Relaxed structures: I41md NbAs(101) on Imma Zn2SnO4(010) [spinel (110)]

5 cells of NbAs(101) on 2 of Zn2SnO4(010), with [15-1] along [10-1]; the film is strained by +0.3% and −2.0% in the plane and +0.7% along its normal. The learned potential PET-MAD placed the film on the substrate, for up to three pairs of terminations. DFT then relaxed up to 6 Å on each side of the interface, with the rest of the substrate held and the rest of the film rigid, and the same atoms of each slab alone.

The strained slab of I41md NbAs(101) alone (40 As and 40 Nb atoms), relaxed in r2SCAN+rVV10:
80
Lattice="5.9844 8.6596 0 -5.9844 8.6596 0 0 0 25.6" pbc="T T F"
As -2.023 5.804 6.535
As 3.961 7.536 6.534
As -2.023 9.268 6.535
As 3.961 10.999 6.535
As -2.023 12.731 6.535
Nb -0.22 0.608 7.176
Nb -0.22 4.072 7.176
Nb -0.219 7.536 7.176
Nb -0.219 11 7.176
Nb -0.22 14.464 7.176
Nb 2.61 5.803 7.92
Nb -3.374 7.535 7.92
Nb 2.61 9.267 7.92
Nb -3.374 10.999 7.92
Nb 2.61 12.731 7.92
As 0.255 2.34 9.002
As 0.255 5.804 9.002
As 0.255 9.268 9.002
As 0.255 12.732 9.002
As 0.255 16.195 9.002
As -2.986 5.803 9.841
As 2.998 7.535 9.841
As -2.986 9.267 9.841
As 2.998 10.999 9.841
As -2.986 12.731 9.841
Nb -1.127 4.072 10.401
Nb -1.127 7.536 10.401
Nb 4.857 9.268 10.401
Nb -1.127 11 10.401
Nb -1.127 14.464 10.401
Nb 1.617 2.339 11.223
Nb 1.617 5.803 11.223
Nb -4.367 7.535 11.223
Nb 1.617 9.267 11.223
Nb 1.617 12.73 11.223
As -0.73 2.342 12.342
As -0.73 5.806 12.342
As -0.73 9.27 12.342
As -0.73 12.733 12.342
As -0.73 16.197 12.342
As 2.028 4.069 13.155
As -3.956 5.801 13.155
As 2.028 7.533 13.155
As -3.956 9.265 13.155
As 2.028 10.997 13.155
Nb -2.101 4.072 13.743
Nb 3.884 5.804 13.743
Nb -2.101 7.535 13.743
Nb 3.884 9.267 13.743
Nb -2.101 10.999 13.743
Nb 0.655 2.338 14.566
Nb 0.655 5.802 14.566
Nb 0.655 9.266 14.566
Nb 0.655 12.73 14.566
Nb 0.655 16.194 14.566
As -1.717 5.803 15.647
As 4.267 7.535 15.647
As -1.717 9.267 15.647
As 4.267 10.999 15.647
As -1.717 12.731 15.647
As 1.036 4.069 16.549
As 1.036 7.532 16.549
As -4.948 9.264 16.549
As 1.036 10.996 16.549
As 1.036 14.46 16.549
Nb 2.949 5.804 17.118
Nb -3.035 7.536 17.118
Nb 2.95 9.268 17.118
Nb -3.035 11 17.118
Nb 2.95 12.732 17.118
Nb -0.455 2.335 17.802
Nb -0.455 5.799 17.802
Nb -0.455 9.263 17.802
Nb -0.455 12.726 17.802
Nb -0.455 16.19 17.802
As -2.604 5.807 19.081
As 3.38 7.539 19.081
As -2.604 9.271 19.081
As 3.38 11.003 19.081
As -2.604 12.735 19.081

The interface (40 As, 40 Nb, 128 O, 32 Sn and 64 Zn atoms), relaxed in r2SCAN+rVV10:
304
Lattice="5.9844 8.6596 0 -5.9844 8.6596 0 0 0 51.2" pbc="T T F"
O 0.005 2.157 6.724
O -2.989 10.832 6.72
O 0.005 10.817 6.724
O 2.995 10.832 6.72
O -2.99 6.004 6.814
O 2.994 6.004 6.814
O 0.005 6.984 6.817
O 0.005 15.643 6.817
Sn 0.003 0.271 6.962
Sn 0.003 8.931 6.962
Sn -2.991 12.718 6.96
Sn 2.993 12.718 6.96
Zn -4.483 6.497 8.2
Zn -1.492 6.492 8.199
Zn 1.501 6.497 8.2
Zn -1.492 15.152 8.199
O -1.555 4.306 8.437
O 1.557 4.306 8.436
O -4.546 8.683 8.438
O -1.435 8.682 8.435
O 1.439 8.683 8.438
O 4.549 8.682 8.435
O -1.555 12.966 8.437
O 1.557 12.965 8.436
Zn 0.001 3.07 8.457
Zn -2.99 9.918 8.453
Zn 2.995 9.918 8.453
Zn 0.001 11.73 8.457
O -2.993 6.412 9.753
O 2.991 6.412 9.753
O -0.001 6.577 9.753
O -0.001 15.237 9.753
Sn -2.991 4.396 9.977
Sn 2.993 4.396 9.977
Sn 0 8.593 9.976
Sn 0 17.253 9.976
O 0 1.984 10.091
O 0 10.644 10.091
O -2.991 11.004 10.088
O 2.993 11.004 10.088
Zn -1.494 2.166 11.508
O -1.589 4.352 11.517
O 1.59 4.351 11.517
Zn 0.001 5.582 11.476
Zn -2.992 7.408 11.477
Zn 2.993 7.408 11.477
O -4.582 8.638 11.517
O -1.402 8.639 11.516
O 1.402 8.638 11.517
O 4.583 8.639 11.516
Zn -4.486 10.823 11.507
Zn -1.494 10.826 11.508
Zn 1.499 10.823 11.507
O -1.589 13.012 11.517
O 1.59 13.01 11.517
Zn 0.001 14.241 11.476
O 0 2.038 12.959
O 0 10.698 12.959
O -2.992 10.951 12.959
O 2.992 10.951 12.959
Sn 0 0 13.065
Sn -2.992 4.33 13.065
Sn 2.992 4.33 13.065
Sn 0 8.66 13.065
O -2.992 6.368 13.17
O 2.992 6.368 13.17
O 0 6.622 13.17
O 0 15.281 13.17
Zn 0 3.108 14.624
O -1.593 4.335 14.624
O 1.593 4.335 14.624
Zn -4.488 6.495 14.624
Zn -1.496 6.495 14.624
Zn 1.496 6.495 14.624
Zn 4.488 6.495 14.624
O -4.585 8.654 14.624
O -1.399 8.654 14.624
O 1.399 8.654 14.624
O 4.585 8.654 14.624
Zn -2.992 9.882 14.624
Zn 2.992 9.882 14.624
Zn 0 11.768 14.624
O -1.593 12.995 14.624
O 1.593 12.995 14.624
O -2.992 6.368 16.077
O 2.992 6.368 16.077
O 0 6.622 16.077
O 0 15.281 16.077
Sn 0 0 16.183
Sn -2.992 4.33 16.183
Sn 2.992 4.33 16.183
Sn 0 8.66 16.183
O 0 2.038 16.288
O 0 10.698 16.288
O -2.992 10.951 16.288
O 2.992 10.951 16.288
Zn -1.496 2.165 17.742
Zn 1.496 2.165 17.742
O -1.593 4.324 17.742
O 1.593 4.324 17.742
Zn 0 5.552 17.742
Zn -2.992 7.438 17.742
Zn 2.992 7.438 17.742
O -4.585 8.665 17.742
O -1.399 8.665 17.742
O 1.399 8.665 17.742
O 4.585 8.665 17.742
Zn -1.496 10.825 17.742
Zn 1.496 10.825 17.742
O -1.593 12.984 17.742
O 1.593 12.984 17.742
Zn 0 14.211 17.742
O 0 2.038 19.195
O 0 10.698 19.195
O -2.992 10.951 19.195
O 2.992 10.951 19.195
Sn 0 0 19.301
Sn -2.992 4.33 19.301
Sn 2.992 4.33 19.301
Sn 0 8.66 19.301
O -2.992 6.368 19.406
O 2.992 6.368 19.406
O 0 6.622 19.406
O 0 15.281 19.406
Zn 0 3.108 20.86
O -1.593 4.335 20.86
O 1.593 4.335 20.86
Zn -4.488 6.495 20.86
Zn -1.496 6.495 20.86
Zn 1.496 6.495 20.86
Zn 4.488 6.495 20.86
O -4.585 8.654 20.86
O -1.399 8.654 20.86
O 1.399 8.654 20.86
O 4.585 8.654 20.86
Zn -2.992 9.882 20.86
Zn 2.992 9.882 20.86
Zn 0 11.768 20.86
O -1.593 12.995 20.86
O 1.593 12.995 20.86
O -2.992 6.368 22.313
O 2.992 6.368 22.313
O 0 6.622 22.313
O 0 15.281 22.313
Sn 0 0 22.419
Sn -2.992 4.33 22.419
Sn 2.992 4.33 22.419
Sn 0 8.66 22.419
O 0 2.038 22.524
O 0 10.698 22.524
O -2.992 10.951 22.524
O 2.992 10.951 22.524
Zn -1.496 2.165 23.978
Zn 1.496 2.165 23.978
O -1.593 4.324 23.978
O 1.593 4.324 23.978
Zn 0 5.552 23.978
Zn -2.992 7.438 23.978
Zn 2.992 7.438 23.978
O -4.585 8.665 23.978
O -1.399 8.665 23.978
O 1.399 8.665 23.978
O 4.585 8.665 23.978
Zn -1.496 10.825 23.978
Zn 1.496 10.825 23.978
O -1.593 12.984 23.978
O 1.593 12.984 23.978
Zn 0 14.211 23.978
O -0.022 2.029 25.434
O 0.006 10.731 25.425
O -2.995 10.926 25.407
O 3.006 10.969 25.449
Sn 0.008 8.699 25.533
Sn -2.992 12.967 25.518
Sn -2.981 4.336 25.56
O 3.001 6.347 25.604
O -2.983 6.369 25.613
O 0.002 6.654 25.62
Sn 5.967 8.661 25.553
O -0.008 15.274 25.632
O 1.581 4.306 27.005
Zn -1.467 6.538 27.03
Zn 1.49 6.497 27.004
Zn -3.035 9.828 27.034
Zn -1.467 15.067 27.044
Zn 1.474 15.146 27.042
Zn -0.026 3.135 27.069
O -1.567 4.422 27.147
O -4.638 8.616 27.098
O 4.546 8.565 27.136
O -1.379 8.685 27.119
O 1.404 8.698 27.054
Zn 3.018 9.89 27.098
Zn 0.044 11.846 27.059
O -1.607 12.961 27.09
O 1.65 13.037 27.143
O 2.981 6.269 28.394
O -2.99 6.491 28.421
O 0.037 6.713 28.538
Sn 2.932 4.271 28.641
O 0.009 15.152 28.591
O -0.173 1.916 28.651
Sn 0.028 8.717 28.678
O 0.054 10.77 28.74
O -2.917 10.902 28.7
O 3.122 11.114 28.719
Sn -0.086 17.168 28.735
Sn -2.915 4.503 28.764
O 1.295 4.099 29.772
Zn -3.002 7.784 29.795
Zn 1.392 2.142 29.902
Zn 2.81 7.362 29.894
O 1.624 8.836 29.881
O -4.592 8.845 30.004
Zn 1.637 10.822 30.003
Zn -1.391 2.247 30.14
Zn 0.232 5.631 30.147
Zn -1.388 10.928 30.089
O -1.653 12.92 30.244
O 1.567 12.927 30.173
O -1.392 8.873 30.263
O -1.651 5.148 30.404
O 4.609 8.05 30.401
Zn -0.05 14.281 30.394
As 2.214 5.903 31.956
As -3.722 7.389 32.133
As 2.104 12.691 32.051
As 2.185 9.212 32.204
As -3.615 10.941 32.159
Nb -1.862 5.635 32.34
Nb 4.243 7.57 32.302
Nb -1.79 12.806 32.318
Nb -1.73 9.126 32.353
Nb 3.94 10.954 32.641
Nb 0.811 4.019 33.298
Nb 0.734 7.472 33.349
Nb -5.16 9.237 33.313
Nb 0.739 10.942 33.336
Nb 0.71 14.428 33.311
As -1.594 10.966 34.335
As -1.571 4.066 34.401
As -1.609 7.472 34.373
As 4.426 9.175 34.398
As -1.625 14.439 34.361
As 1.155 2.299 35.238
As 1.158 5.748 35.236
As -4.818 7.495 35.241
As 1.166 12.694 35.245
As 1.167 9.22 35.269
Nb -2.959 5.766 35.816
Nb 3.022 7.478 35.815
Nb -2.955 9.226 35.8
Nb 3.036 10.959 35.811
Nb -2.958 12.691 35.791
Nb -0.206 0.562 36.63
Nb -0.211 4.026 36.628
Nb -0.213 7.489 36.616
Nb -0.215 10.957 36.611
Nb -0.218 14.421 36.604
As -2.559 4.03 37.737
As 3.425 5.762 37.737
As -2.559 7.494 37.737
As 3.425 9.226 37.737
As -2.559 10.958 37.737
As 0.199 2.294 38.55
As 0.199 5.758 38.55
As 0.199 9.222 38.55
As 0.199 12.685 38.55
As 0.199 16.149 38.55
Nb 2.055 4.028 39.139
Nb -3.929 5.76 39.139
Nb 2.055 7.492 39.139
Nb -3.929 9.224 39.139
Nb 2.055 10.956 39.139
Nb -1.174 4.027 39.962
Nb -1.174 7.491 39.962
Nb 4.811 9.223 39.962
Nb -1.174 10.954 39.962
Nb -1.174 14.418 39.962
As 2.439 5.76 41.042
As -3.546 7.492 41.042
As 2.439 9.223 41.042
As -3.546 10.955 41.042
As 2.439 12.687 41.042
As -0.792 2.293 41.944
As -0.792 5.757 41.944
As -0.793 9.221 41.944
As -0.792 12.685 41.944
As -0.793 16.149 41.944
Nb 1.121 4.029 42.514
Nb 1.121 7.493 42.514
Nb -4.864 9.225 42.514
Nb 1.121 10.957 42.514
Nb 1.121 14.421 42.514
Nb -2.284 4.024 43.198
Nb 3.7 5.755 43.198
Nb -2.284 7.487 43.198
Nb 3.7 9.219 43.198
Nb -2.284 10.951 43.198
As 1.551 2.3 44.476
As 1.551 5.764 44.476
As -4.433 7.496 44.476
As 1.551 9.228 44.476
As 1.551 12.691 44.476
